Relaxed point defects in LiAlSi2As4 (Pmn21)

Each is one defect in a periodic cell, named by the atoms that it adds and removes. Nearby atoms may have rearranged, and its site needn't be the most stable one. Unless it was free, the lattice is the bulk crystal's, which may come from another functional.

One interstitial As atom (Al6As25Li6Si12, charge +2, atomic moments summing to 0.5 μB), loosely relaxed in r2SCAN:
49
Lattice="0 6.9363 -6.4899 7.7128 0 -6.4899 -7.7128 -6.9363 -6.4899" pbc="T T T"
As 0.01 1.182 -16.936
Al -0.012 -1.281 -16.207
Si 1.978 2.429 -16.173
As 1.915 2.302 -13.796
As -0.056 -1.384 -13.729
As -4.247 -1.009 -13.712
Li 0.065 -6.034 -13.139
Si -2.335 -2.123 -13.014
Si 2.301 -2.051 -13.008
Li 0.006 1.028 -12.935
Al 3.953 1.285 -12.912
Si 5.741 4.498 -12.936
Al -3.897 1.256 -12.814
As -0.012 -3.648 -12.454
As -5.742 -2.378 -10.583
As -2.003 -2.336 -10.61
As 2 -2.329 -10.626
As 1.981 4.551 -10.573
As 5.715 4.582 -10.571
As 0.018 1.163 -10.461
As -3.9 -5.713 -10.38
As -3.825 1.225 -10.394
As 3.863 1.239 -10.438
Si -5.867 -4.526 -9.729
Si -1.978 -4.517 -9.697
Al 0.01 -1.199 -9.731
Li 3.885 -1.097 -9.652
Si -1.881 2.379 -9.664
Si 1.922 2.391 -9.691
Si 5.778 2.426 -9.719
Li 3.819 5.811 -9.655
Li -3.89 -1.105 -9.642
As -1.922 -4.626 -7.315
As -5.671 -4.293 -7.323
As 0.109 -1.3 -7.259
As -1.785 2.342 -7.288
As 1.94 2.312 -7.308
As 5.606 2.549 -7.303
As -0.086 5.562 -7.285
As 3.865 -1.202 -7.192
As -3.476 -1.03 -7.219
Si 1.985 -2.457 -6.456
Si -1.754 -2.453 -6.441
Li 0.069 1.028 -6.37
Si 1.791 4.475 -6.435
Al 3.82 1.113 -6.335
As -1.996 -2.417 -4.097
As -0.037 1.116 -3.849
Al -0.023 -1.315 -3.246

One interstitial As atom (Al6As25Li6Si12, charge -2, atomic moments summing to 0.5 μB), loosely relaxed in r2SCAN:
49
Lattice="0 6.9363 -6.4899 7.7128 0 -6.4899 -7.7128 -6.9363 -6.4899" pbc="T T T"
As 1.293 0.414 -17.289
Si 1.828 2.508 -16.291
Al -0.317 -0.972 -16.181
As 1.832 2.41 -13.907
As -0.01 -1.163 -13.788
As -3.964 -1.078 -13.714
Si 1.943 -2.346 -13.053
Al 3.848 1.272 -13.128
Si -1.97 -2.241 -13.011
Si 5.774 4.583 -13.031
Li 0.022 1.143 -12.925
Li -0.102 -5.752 -12.795
Al -3.987 1.204 -12.737
As -1.945 -2.266 -10.665
As 2.113 -2.222 -10.689
As 5.677 4.556 -10.671
As 2.025 4.671 -10.652
As -3.957 -5.521 -10.566
As -0.581 -4.343 -10.607
As -5.945 -2.414 -10.568
As 3.866 1.291 -10.618
As 0.155 1.263 -10.498
As -3.693 1.4 -10.336
Al 0.066 -1.129 -9.889
Li -4.022 -1.03 -9.889
Li 3.979 -1.016 -9.764
Si 5.769 2.408 -9.785
Si -1.737 2.486 -9.779
Si 2.007 2.489 -9.773
Si -5.872 -4.573 -9.688
Li 3.888 5.986 -9.727
Si -1.94 -5.706 -9.33
As -0.031 -1.261 -7.396
As -3.856 -1.128 -7.377
As -1.848 2.421 -7.393
As 1.883 2.401 -7.394
As 5.814 2.478 -7.401
As -5.882 -4.562 -7.316
As 3.852 -1.096 -7.294
As -0.026 5.747 -7.307
As -2.008 -4.729 -7.19
Si -1.96 -2.439 -6.63
Si 1.927 -2.354 -6.552
Li 0.014 1.082 -6.503
Al 3.862 1.291 -6.509
Si 1.895 4.551 -6.438
As -1.905 -2.322 -4.23
As -0.038 1.171 -4.01
Al 0.008 -1.191 -3.3

One interstitial Al atom (Al7As24Li6Si12, charge +3), relaxed in r2SCAN:
49
Lattice="0 6.9363 -6.4899 7.7128 0 -6.4899 -7.7128 -6.9363 -6.4899" pbc="T T T"
As 0.008 1.198 -16.913
Al 0.044 -1.321 -16.352
Si 2.026 2.367 -16.136
As 0.005 -1.189 -13.855
As -3.984 -1.066 -13.762
As 1.911 2.361 -13.787
Li 0.011 -6.035 -13.105
Si -2.059 -2.24 -13.107
Si 2.098 -2.218 -13.112
Li 0.01 1.113 -12.955
Si 5.785 4.482 -12.98
Al -3.871 1.254 -12.898
Al 3.925 1.283 -12.94
Al 0.017 -3.748 -12.048
As -1.802 -2.454 -10.71
As 1.843 -2.449 -10.728
As -5.645 -2.407 -10.614
As 5.752 4.524 -10.608
As 1.981 4.561 -10.586
As -3.805 1.209 -10.461
As 0.023 1.198 -10.502
As 3.872 1.222 -10.47
As -3.895 -5.743 -10.438
Li -3.744 -1.151 -9.771
Si -5.841 -4.562 -9.728
Si -2.015 -4.571 -9.654
Al 0.023 -1.111 -9.671
Li 3.763 -1.138 -9.708
Si -1.891 2.407 -9.707
Si 1.947 2.399 -9.719
Si 5.818 2.367 -9.723
Li 3.881 5.777 -9.727
As -1.911 -4.565 -7.302
As -5.796 -4.447 -7.3
As -3.699 -1.058 -7.298
As -1.812 2.328 -7.341
As 1.938 2.307 -7.346
As 5.782 2.454 -7.288
As 0.001 5.567 -7.28
As 0.049 -1.243 -7.233
As 3.889 -1.184 -7.232
Si -1.871 -2.383 -6.46
Si 1.977 -2.394 -6.463
Si 1.936 4.471 -6.494
Li 0.058 1.085 -6.386
Al 3.857 1.159 -6.421
As -2.025 -2.365 -4.099
As -0.007 1.11 -3.912
Al -0.013 -1.292 -3.248

One interstitial Al atom (Al7As24Li6Si12, charge +2, atomic moments summing to 0.5 μB), relaxed in r2SCAN:
49
Lattice="0 6.9363 -6.4899 7.7128 0 -6.4899 -7.7128 -6.9363 -6.4899" pbc="T T T"
As 0.013 1.215 -16.937
Al 0.024 -1.297 -16.29
Si 2.014 2.39 -16.15
As 0 -1.279 -13.792
As -4.046 -1.083 -13.757
As 1.927 2.333 -13.793
Li 0.038 -6.008 -13.078
Si -2.109 -2.257 -13.099
Si 2.149 -2.221 -13.101
Li 0.031 1.057 -12.965
Si 5.774 4.499 -12.972
Al -3.863 1.237 -12.912
Al 3.94 1.253 -12.949
Al 0.025 -3.657 -12.087
As -1.876 -2.416 -10.69
As 1.923 -2.401 -10.7
As -5.688 -2.396 -10.611
As 5.742 4.544 -10.597
As 1.983 4.556 -10.594
As -3.89 -5.723 -10.456
As -3.808 1.221 -10.468
As 0.018 1.183 -10.498
As 3.865 1.228 -10.478
Li -3.797 -1.133 -9.752
Si -5.83 -4.553 -9.721
Si -1.997 -4.554 -9.668
Al 0.023 -1.15 -9.706
Li 3.824 -1.122 -9.704
Si -1.889 2.402 -9.703
Si 1.936 2.395 -9.717
Si 5.798 2.38 -9.713
Li 3.861 5.801 -9.719
As -1.882 -4.599 -7.308
As -5.776 -4.464 -7.304
As 0.071 -1.271 -7.255
As -3.63 -1.081 -7.291
As -1.812 2.342 -7.332
As 1.91 2.313 -7.342
As 5.779 2.425 -7.295
As -0.028 5.589 -7.285
As 3.88 -1.187 -7.23
Si -1.831 -2.412 -6.473
Si 1.986 -2.418 -6.473
Si 1.884 4.481 -6.489
Li 0.047 1.059 -6.396
Al 3.846 1.17 -6.437
As -1.995 -2.378 -4.115
As -0.01 1.128 -3.918
Al -0.007 -1.279 -3.255

One interstitial Si atom (Al6As24Li6Si13, charge +4), loosely relaxed in r2SCAN:
49
Lattice="0 6.9363 -6.4899 7.7128 0 -6.4899 -7.7128 -6.9363 -6.4899" pbc="T T T"
As -0.067 1.162 -16.885
Al 0.023 -1.26 -16.351
Si 1.85 2.355 -16.211
As -3.82 -1.301 -13.82
As 0.088 -1.35 -13.818
As 1.899 2.296 -13.789
Li -0.684 1.247 -13.544
Si -1.912 -2.467 -12.975
Si 5.845 4.547 -12.987
Li 0.338 -5.809 -12.928
Si 2.116 -2.236 -12.869
Al 4.001 1.325 -12.915
Al -3.901 0.84 -12.719
Si 1.32 0.318 -12.309
As -5.69 -2.368 -10.679
As -3.87 -5.751 -10.631
As -1.98 -2.332 -10.643
As 5.746 4.56 -10.614
As 2.038 -2.356 -10.505
As 3.933 1.253 -10.472
As 1.969 4.565 -10.548
As 0.009 1.098 -10.436
As -3.895 1.165 -10.342
Si -5.769 -4.555 -9.923
Si -2.039 -4.516 -9.904
Si -1.99 2.45 -9.761
Li 3.874 5.838 -9.78
Al 0.004 -1.313 -9.712
Li -3.866 -1.191 -9.665
Li 3.886 -1.053 -9.677
Si 1.996 2.403 -9.72
Si 5.863 2.419 -9.717
As -5.198 -4.367 -7.512
As -2.691 -4.288 -7.55
As 1.939 2.263 -7.38
As -1.774 2.388 -7.404
As 0.01 -1.333 -7.267
As 3.87 -1.261 -7.25
As 6.036 2.308 -7.346
As -3.765 -0.998 -7.239
As 0.069 5.718 -7.249
Al 3.964 1.156 -6.606
Li 0.055 1.026 -6.451
Si 1.948 4.447 -6.548
Si 1.939 -2.414 -6.391
Si -1.971 -2.271 -6.436
As -1.983 -2.341 -4.102
As 0.021 1.136 -3.974
Al 0.01 -1.23 -3.214

One interstitial Si atom (Al6As24Li6Si13, charge +3, atomic moments summing to 0.4 μB), loosely relaxed in r2SCAN:
49
Lattice="0 6.9363 -6.4899 7.7128 0 -6.4899 -7.7128 -6.9363 -6.4899" pbc="T T T"
As -0.046 1.152 -16.888
Al -0.007 -1.292 -16.361
Si 1.898 2.309 -16.138
Li -0.564 1.093 -14.236
As -0.028 -1.455 -13.858
As -3.832 -1.328 -13.81
As 1.826 2.347 -13.726
Si -1.949 -2.522 -12.967
Si 5.841 4.576 -13.007
Li 0.324 -5.803 -12.923
Al 3.94 1.359 -12.922
Si 2.083 -2.035 -12.747
Al -3.902 0.826 -12.718
Si 1.102 0.269 -12.441
As -5.7 -2.379 -10.666
As -3.861 -5.737 -10.605
As -1.956 -2.327 -10.628
As 5.735 4.517 -10.633
As 1.993 4.574 -10.56
As 3.938 1.236 -10.484
As 2.034 -2.424 -10.427
As 0.05 1.062 -10.418
As -3.857 1.122 -10.327
Si -2.04 -4.499 -9.869
Si -5.741 -4.55 -9.824
Si -1.959 2.424 -9.768
Li 3.897 5.826 -9.764
Al 0.033 -1.322 -9.671
Li 3.884 -1.07 -9.676
Si 2.015 2.399 -9.742
Si 5.862 2.381 -9.714
Li -3.858 -1.214 -9.64
As -5.128 -4.27 -7.451
As -2.637 -4.297 -7.475
As 1.917 2.253 -7.388
As -1.819 2.421 -7.406
As 6.013 2.26 -7.332
As 0.009 -1.249 -7.238
As 3.905 -1.175 -7.248
As -3.749 -0.957 -7.221
As 0.082 5.726 -7.237
Al 3.951 1.183 -6.58
Si 1.94 4.433 -6.543
Si 1.976 -2.331 -6.427
Si -1.949 -2.232 -6.423
Li 0.007 1.102 -6.423
As -1.968 -2.348 -4.086
As 0.054 1.133 -3.932
Al 0.03 -1.242 -3.202

As in place of one Li atom (Al6As25Li5Si12, charge +2), relaxed in r2SCAN:
48
Lattice="0 6.9363 -6.4899 7.7128 0 -6.4899 -7.7128 -6.9363 -6.4899" pbc="T T T"
As 0.001 1.23 -16.956
Al 0.006 -1.269 -16.316
Si 1.993 2.473 -16.247
As 1.879 2.341 -13.879
As -0.01 -1.184 -13.832
As -3.893 -1.143 -13.745
As -0.019 -5.721 -13.055
Si -1.935 -2.259 -12.965
Si 1.932 -2.251 -12.95
Li -0.019 1.131 -12.965
Al 3.872 1.23 -13.002
Si 5.763 4.455 -12.993
Al -3.837 1.196 -12.943
As -5.713 -2.386 -10.624
As -1.972 -2.298 -10.603
As 1.975 -2.297 -10.593
As 1.998 4.527 -10.616
As 5.73 4.559 -10.626
As -3.88 -5.709 -10.47
As 0.008 1.144 -10.499
As -3.84 1.236 -10.499
As 3.869 1.231 -10.515
Si -5.831 -4.541 -9.751
Si -1.998 -4.464 -9.766
Si 5.779 2.398 -9.759
Al 0.002 -1.194 -9.695
Li -3.888 -1.089 -9.698
Li 3.892 -1.088 -9.708
Si -1.896 2.376 -9.732
Si 1.922 2.364 -9.738
Li 3.845 5.81 -9.715
As -1.923 -4.568 -7.403
As -1.842 2.293 -7.357
As 1.908 2.277 -7.359
As -5.728 -4.436 -7.332
As 5.674 2.493 -7.338
As 0.013 5.488 -7.329
As 0.004 -1.239 -7.24
As 3.869 -1.212 -7.247
As -3.839 -1.139 -7.248
Si -1.924 -2.403 -6.497
Si 1.935 -2.429 -6.503
Si 1.986 4.454 -6.496
Li 0.028 1.074 -6.364
Al 3.816 1.121 -6.441
As -1.996 -2.407 -4.126
As -0.014 1.118 -3.872
Al 0.001 -1.323 -3.303

As in place of one Li atom (Al6As25Li5Si12, charge +4), loosely relaxed in r2SCAN:
48
Lattice="0 6.9363 -6.4899 7.7128 0 -6.4899 -7.7128 -6.9363 -6.4899" pbc="T T T"
As 0.02 1.155 -16.956
Al 0.015 -1.342 -16.282
Si 2.023 2.454 -16.263
As 1.827 2.286 -13.911
As 0.009 -1.333 -13.823
As -3.803 -1.178 -13.746
As -0.013 -5.776 -13.003
Si -1.903 -2.401 -12.955
Al 3.864 1.23 -13.017
Si 1.963 -2.341 -12.933
Li -0.049 1.008 -12.941
Al -3.707 1.107 -12.867
Si 5.656 4.583 -12.941
As 1.985 4.575 -10.663
As -5.663 -2.365 -10.555
As -1.952 -2.348 -10.615
As 1.983 -2.326 -10.591
As 5.695 4.597 -10.578
As 0.005 1.18 -10.47
As 3.825 1.243 -10.544
As -3.875 -5.744 -10.445
As -3.785 1.235 -10.445
Si -5.813 -4.557 -9.765
Si -2.001 -4.485 -9.76
Si 1.913 2.429 -9.784
Si 5.749 2.385 -9.825
Al 0.006 -1.189 -9.719
Li -3.816 -1.089 -9.678
Li 3.875 -1.064 -9.741
Si -1.879 2.442 -9.716
Li 3.801 5.807 -9.692
As -1.905 -4.547 -7.392
As 5.601 2.311 -7.369
As 1.95 2.479 -7.391
As -5.646 -4.596 -7.317
As -0.021 -1.207 -7.264
As 3.756 -1.196 -7.292
As -1.851 2.44 -7.337
As -0.002 5.694 -7.302
As -3.843 -1.173 -7.248
Si 1.853 -2.454 -6.537
Si -1.924 -2.374 -6.495
Li 0.055 1.146 -6.469
Al 3.689 1.071 -6.383
Si 2.046 4.59 -6.417
As -2 -2.359 -4.126
As -0.009 1.182 -3.966
Al -0.003 -1.22 -3.38

As in place of one Li atom (Al6As25Li5Si12, charge -2), loosely relaxed in r2SCAN:
48
Lattice="0 6.9363 -6.4899 7.7128 0 -6.4899 -7.7128 -6.9363 -6.4899" pbc="T T T"
Al -0.048 -1.127 -16.279
Si 1.821 2.431 -16.254
As 0.072 -1.213 -13.771
As 1.789 2.412 -13.848
As -3.609 -1.171 -13.68
Si -1.762 -2.484 -12.987
Si 1.981 -2.362 -13
Al -3.861 1.232 -13.008
Li -0.052 1.121 -12.877
Al 3.695 1.197 -12.921
Si 5.47 4.438 -12.862
As -0.082 -5.71 -10.63
As -5.799 -2.252 -10.646
As -1.967 -2.349 -10.61
As 1.955 -2.314 -10.605
As 1.929 4.598 -10.589
As -3.853 -5.612 -10.492
As -3.91 1.337 -10.525
As 3.814 1.268 -10.451
As 5.631 4.624 -10.502
As -0.037 1.223 -10.387
Si -5.819 -4.442 -9.756
Li -3.876 -1.033 -9.771
Si -1.909 -4.499 -9.68
Al -0.028 -1.189 -9.718
Li 3.853 -1.098 -9.674
Si 1.909 2.449 -9.652
Si 5.774 2.434 -9.66
Si -1.985 2.487 -9.696
Li 3.728 5.938 -9.619
As -0.295 4.588 -7.54
As -5.86 -4.561 -7.348
As -1.909 -4.494 -7.307
As -3.884 -1.102 -7.267
As -2.038 2.236 -7.295
As 6.146 2.228 -7.289
As 2.075 2.502 -7.293
As -0.075 -1.186 -7.242
As 3.726 -1.107 -7.192
As 0.881 6.813 -7.237
Li 0.098 1.229 -6.565
Si 1.827 -2.355 -6.458
Al 4.014 1.294 -6.48
Si 2.047 4.839 -6.535
Si -2.001 -2.329 -6.449
As -1.906 -2.262 -4.089
As -0.041 1.274 -4.078
Al 0.07 -1.035 -3.113

As in place of one Li atom (Al6As25Li5Si12, charge +3, atomic moments summing to 0.5 μB), loosely relaxed in r2SCAN:
48
Lattice="0 6.9363 -6.4899 7.7128 0 -6.4899 -7.7128 -6.9363 -6.4899" pbc="T T T"
As 0.008 1.19 -16.926
Al 0.011 -1.305 -16.288
Si 2.006 2.463 -16.242
As 1.855 2.314 -13.882
As 0.003 -1.267 -13.82
As -3.839 -1.168 -13.745
As -0.004 -5.768 -13.013
Si -1.91 -2.343 -12.954
Al 3.871 1.234 -13.01
Si 5.698 4.531 -12.965
Si 1.952 -2.301 -12.94
Al -3.769 1.149 -12.907
Li -0.025 1.059 -12.948
As -5.687 -2.37 -10.587
As -1.96 -2.335 -10.605
As 1.98 -2.316 -10.59
As 1.99 4.555 -10.643
As 5.712 4.583 -10.599
As -3.875 -5.727 -10.463
As -3.815 1.237 -10.473
As 0.005 1.163 -10.481
As 3.843 1.239 -10.531
Si -5.818 -4.549 -9.764
Si 1.915 2.402 -9.759
Si 5.765 2.39 -9.801
Si -2 -4.48 -9.747
Al 0.004 -1.194 -9.71
Li -3.842 -1.088 -9.69
Li 3.881 -1.074 -9.726
Si -1.89 2.411 -9.724
Li 3.819 5.81 -9.702
As -1.904 -4.565 -7.385
As 1.906 2.39 -7.373
As 5.655 2.389 -7.358
As -5.685 -4.519 -7.33
As -0.012 -1.224 -7.255
As 3.802 -1.193 -7.269
As -1.849 2.381 -7.348
As -0.005 5.58 -7.342
As -3.839 -1.157 -7.248
Si -1.924 -2.392 -6.5
Si 1.891 -2.439 -6.522
Si 2.015 4.531 -6.456
Li 0.032 1.11 -6.433
Al 3.749 1.111 -6.42
As -2.002 -2.382 -4.13
As -0.009 1.16 -3.941
Al -0.005 -1.258 -3.366

As in place of one Li atom (Al6As25Li5Si12, charge +1, atomic moments summing to 0.4 μB), relaxed in r2SCAN:
48
Lattice="0 6.9363 -6.4899 7.7128 0 -6.4899 -7.7128 -6.9363 -6.4899" pbc="T T T"
As -0.034 1.197 -16.88
Al -0.027 -1.27 -16.268
Si 1.954 2.461 -16.241
As 1.879 2.355 -13.865
As -0.07 -1.161 -13.801
As -3.906 -1.126 -13.751
Si -1.964 -2.352 -12.996
Si 1.898 -2.229 -12.977
Al -3.884 1.226 -12.973
Al 3.863 1.236 -12.978
Si 5.716 4.431 -12.969
As 0.367 -6.046 -12.878
Li -0.024 1.157 -12.946
As -5.745 -2.339 -10.646
As -1.998 -2.297 -10.621
As 1.956 -2.308 -10.608
As 1.989 4.539 -10.622
As 5.713 4.52 -10.593
As -3.884 -5.678 -10.491
As 0.004 1.163 -10.477
As 3.856 1.218 -10.498
As -3.867 1.254 -10.522
Si -5.835 -4.506 -9.788
Si -2.014 -4.445 -9.733
Al -0.02 -1.2 -9.72
Li -3.898 -1.072 -9.717
Li 3.859 -1.109 -9.69
Si -1.925 2.389 -9.737
Si 1.929 2.379 -9.728
Si 5.789 2.355 -9.705
Li 3.843 5.837 -9.729
As -1.923 -4.548 -7.372
As -5.724 -4.375 -7.395
As -1.856 2.281 -7.354
As 1.996 2.332 -7.355
As -0.076 5.447 -7.386
As -0.024 -1.24 -7.257
As -3.872 -1.099 -7.259
As 5.931 2.336 -7.283
As 3.849 -1.199 -7.225
Si -1.97 -2.38 -6.505
Si 1.911 -2.413 -6.507
Al 3.923 1.163 -6.459
Si 1.954 4.517 -6.518
Li 0.091 1.099 -6.445
As -2.009 -2.387 -4.132
As -0.007 1.138 -3.959
Al -0.013 -1.282 -3.353

As in place of one Li atom (Al6As25Li5Si12, charge -1, atomic moments summing to 0.5 μB), loosely relaxed in r2SCAN:
48
Lattice="0 6.9363 -6.4899 7.7128 0 -6.4899 -7.7128 -6.9363 -6.4899" pbc="T T T"
As -0.064 1.257 -17.052
Al 0.031 -1.153 -16.375
Si 1.834 2.458 -16.222
As 0.133 -1.274 -13.839
As 1.76 2.423 -13.829
As -3.463 -1.151 -13.692
Si -1.677 -2.493 -12.994
Si 1.989 -2.444 -13.003
As -6.812 -0.34 -13.01
Al -3.795 1.223 -12.955
Si 5.426 4.551 -12.993
Si -5.364 -2.186 -12.888
Li -0.059 1.06 -12.908
Al 3.7 1.24 -12.937
As -1.957 -2.34 -10.638
As 1.957 -2.312 -10.617
As 5.699 4.647 -10.622
As 1.895 4.667 -10.606
As -3.825 -5.675 -10.497
As -5.685 -2.394 -10.527
As -3.921 1.293 -10.489
As 3.803 1.351 -10.464
As -0.027 1.228 -10.41
Si -5.793 -4.591 -9.686
Si -1.926 -4.481 -9.684
Al -0.021 -1.185 -9.729
Li -3.833 -1.046 -9.716
Li 3.81 -1.017 -9.715
Si -1.99 2.435 -9.712
Si 1.88 2.515 -9.671
Si 5.776 2.478 -9.704
Li 3.809 5.864 -9.65
As -0.322 4.934 -7.64
As -5.872 -4.731 -7.285
As -1.905 -4.484 -7.32
As -0.098 -1.145 -7.252
As 6.062 2.233 -7.325
As -2.068 2.345 -7.319
As 1.971 2.58 -7.291
As -3.904 -1.103 -7.243
As 3.629 -1.049 -7.25
Li 0.021 1.287 -6.553
Si -2.008 -2.318 -6.509
Si 1.794 -2.325 -6.482
Al 3.921 1.339 -6.492
As -2.068 -2.343 -4.157
As -0.041 1.251 -4.066
Al -0.128 -1.111 -3.382

As in place of one Al atom (Al5As25Li6Si12, charge +2), relaxed in r2SCAN:
48
Lattice="0 6.9363 -6.4899 7.7128 0 -6.4899 -7.7128 -6.9363 -6.4899" pbc="T T T"
As -0.005 1.171 -16.981
Al 0.024 -1.231 -16.255
Si 1.88 2.377 -16.18
As -0.002 -1.234 -13.77
As 1.875 2.342 -13.818
As -3.872 -1.16 -13.736
Li 0.004 -5.862 -12.952
Si -1.932 -2.391 -13.042
Si 1.918 -2.408 -13.026
Li -0.003 1.068 -12.984
Al -3.885 1.223 -13.009
Al 3.857 1.227 -12.958
Si 5.804 4.534 -12.981
As -5.703 -2.379 -10.622
As 2.051 -2.36 -10.586
As -2.055 -2.348 -10.601
As 1.932 4.545 -10.636
As 5.757 4.571 -10.609
As -3.846 -5.656 -10.524
As -0.013 1.158 -10.511
As -3.903 1.289 -10.535
As 3.879 1.258 -10.501
As -0.001 -1.243 -9.754
Si -1.918 -4.561 -9.712
Si -5.804 -4.541 -9.741
Li 3.912 -1.055 -9.673
Li -3.919 -1.02 -9.671
Si -1.987 2.378 -9.693
Si 1.962 2.398 -9.702
Si 5.807 2.408 -9.729
Li 3.844 5.843 -9.739
As -5.857 -4.591 -7.363
As 5.847 2.355 -7.352
As -1.891 -4.603 -7.35
As 0.001 -1.232 -7.257
As -1.893 2.346 -7.339
As 1.893 2.355 -7.348
As -0.002 5.685 -7.281
As -3.874 -1.156 -7.211
As 3.878 -1.16 -7.22
Si -1.974 -2.437 -6.523
Si 1.992 -2.421 -6.516
Li 0.013 1.131 -6.472
Al 3.872 1.235 -6.501
Si 1.935 4.536 -6.508
As -1.968 -2.416 -4.144
As -0.003 1.148 -4.006
Al -0.016 -1.216 -3.248

As in place of one Al atom (Al5As25Li6Si12, charge +1, atomic moments summing to 0.5 μB), relaxed in r2SCAN:
48
Lattice="0 6.9363 -6.4899 7.7128 0 -6.4899 -7.7128 -6.9363 -6.4899" pbc="T T T"
As -0.002 1.142 -16.966
Al 0.017 -1.25 -16.241
Si 1.904 2.354 -16.197
As -0.001 -1.256 -13.758
As 1.873 2.351 -13.826
As -3.859 -1.165 -13.725
Si -1.934 -2.419 -13.025
Si 1.932 -2.431 -13.017
Li 0 1.07 -12.985
Al -3.866 1.218 -12.993
Al 3.847 1.225 -12.967
Si 5.797 4.531 -12.984
Li 0.003 -5.864 -12.945
As -5.711 -2.38 -10.616
As -2.052 -2.415 -10.621
As 2.054 -2.418 -10.612
As 1.968 4.609 -10.617
As 5.753 4.563 -10.611
As -3.856 -5.69 -10.525
As -3.861 1.255 -10.52
As -0.006 1.293 -10.53
As 3.844 1.275 -10.506
As -0.001 -1.228 -9.773
Si -1.922 -4.582 -9.714
Si -5.799 -4.549 -9.743
Li -3.882 -1.066 -9.683
Li 3.848 -1.04 -9.683
Si -1.966 2.431 -9.711
Si 5.792 2.397 -9.741
Si 1.938 2.454 -9.711
Li 3.872 5.841 -9.715
As -5.843 -4.608 -7.366
As 5.838 2.338 -7.366
As -1.887 -4.586 -7.343
As -1.898 2.349 -7.348
As 1.889 2.363 -7.35
As -0.005 5.684 -7.285
As -3.874 -1.162 -7.222
As -0.001 -1.235 -7.223
As 3.869 -1.166 -7.23
Si -1.957 -2.413 -6.497
Si 1.974 -2.41 -6.494
Li 0.01 1.126 -6.48
Al 3.862 1.223 -6.503
Si 1.936 4.541 -6.502
As -2.003 -2.34 -4.128
As -0.006 1.154 -4.01
Al -0.015 -1.211 -3.261

Li in place of one As atom (Al6As23Li7Si12, charge +2), loosely relaxed in r2SCAN:
48
Lattice="0 6.9363 -6.4899 7.7128 0 -6.4899 -7.7128 -6.9363 -6.4899" pbc="T T T"
As -0.041 1.143 -16.685
Al -0.012 -1.358 -16.264
As -3.827 -1.243 -13.765
As 0.015 -1.246 -13.808
Si 2.052 -2.222 -13.079
Al -3.655 1.121 -13.055
Si -1.9 -2.426 -12.986
Si 5.838 4.565 -12.974
Li 0.166 1.092 -12.88
Al 3.595 1.668 -12.856
Li 0.1 -5.796 -12.833
Si 2.132 4.208 -12.799
Si 1.806 -4.616 -10.928
As 1.971 -2.333 -10.708
As -5.714 -2.397 -10.572
As -1.973 -2.321 -10.618
As -3.859 1.203 -10.596
As 5.713 4.515 -10.597
As 1.957 4.545 -10.47
As -3.9 -5.694 -10.44
As -0.033 1.203 -10.409
As 3.768 1.229 -10.43
Si -2 2.469 -9.756
Si -5.876 -4.572 -9.72
Si -2.03 -4.459 -9.741
Al -0.003 -1.186 -9.749
Li -3.88 -1.102 -9.691
Si 5.738 2.361 -9.675
Li 3.875 5.826 -9.735
Li 3.81 -1.136 -9.601
Si 1.879 2.405 -9.569
Li 0.671 -3.817 -8.421
As -1.756 -4.476 -7.36
As -2.016 2.406 -7.37
As -5.622 -4.496 -7.269
As 0.23 -1.429 -7.26
As 5.839 2.298 -7.288
As -3.828 -0.883 -7.241
As 1.808 2.304 -7.219
As 0.059 5.727 -7.21
As 3.849 -1.235 -7.143
Si -1.909 -2.26 -6.484
Li -0.151 0.987 -6.483
Si 1.958 4.503 -6.456
Al 3.818 1.182 -6.429
As -2.011 -2.303 -4.114
As -0.065 1.134 -3.96
Al -0.02 -1.228 -3.197

Li in place of one As atom (Al6As23Li7Si12, charge +4), loosely relaxed in r2SCAN:
48
Lattice="0 6.9363 -6.4899 7.7128 0 -6.4899 -7.7128 -6.9363 -6.4899" pbc="T T T"
Al -0.089 -1.967 -16.206
Si 3.153 3.148 -16.187
As 2.185 2.519 -14.117
As -0.033 -1.292 -13.891
As -3.927 -1.188 -13.7
Li 0.194 1.114 -13.264
Si -2 -2.431 -13.121
Si 1.958 -2.416 -13.12
Si 5.761 4.441 -13.057
Al -3.833 1.185 -13.01
Al 3.942 1.179 -13.021
Li -0.016 -5.834 -12.738
As -1.639 -2.58 -10.757
As 1.746 -2.357 -10.761
As -5.712 -2.536 -10.656
As 0.124 1.115 -10.7
As 5.541 4.428 -10.682
As -3.727 1.159 -10.555
As 3.806 1.155 -10.566
As 1.808 4.559 -10.6
As -4.022 -5.774 -10.546
Li -3.792 -1.252 -9.786
Si -1.752 2.177 -9.775
Si 1.946 2.369 -9.792
Si -5.962 -4.705 -9.707
Li 3.694 -1.11 -9.72
Si 5.693 2.275 -9.736
Li 3.77 5.764 -9.665
Si -2.78 -4.096 -9.59
Al -0.023 -1.049 -9.642
Li 0.162 -3.846 -9.167
As -1.908 -4.581 -7.479
As -1.768 2.246 -7.395
As 1.857 2.301 -7.443
As 5.838 2.304 -7.362
As -5.853 -4.647 -7.313
As -3.82 -1.192 -7.303
As -0.03 -1.304 -7.215
As 3.855 -1.153 -7.239
As -0.04 5.706 -7.15
Si 1.889 4.445 -6.55
Si 1.969 -2.37 -6.471
Al 3.827 1.235 -6.544
Si -1.976 -2.444 -6.445
Li 0.086 1.028 -6.429
As -2.049 -2.569 -4.028
As -0.138 1.066 -4.006
Al -0.13 -1.233 -3.13
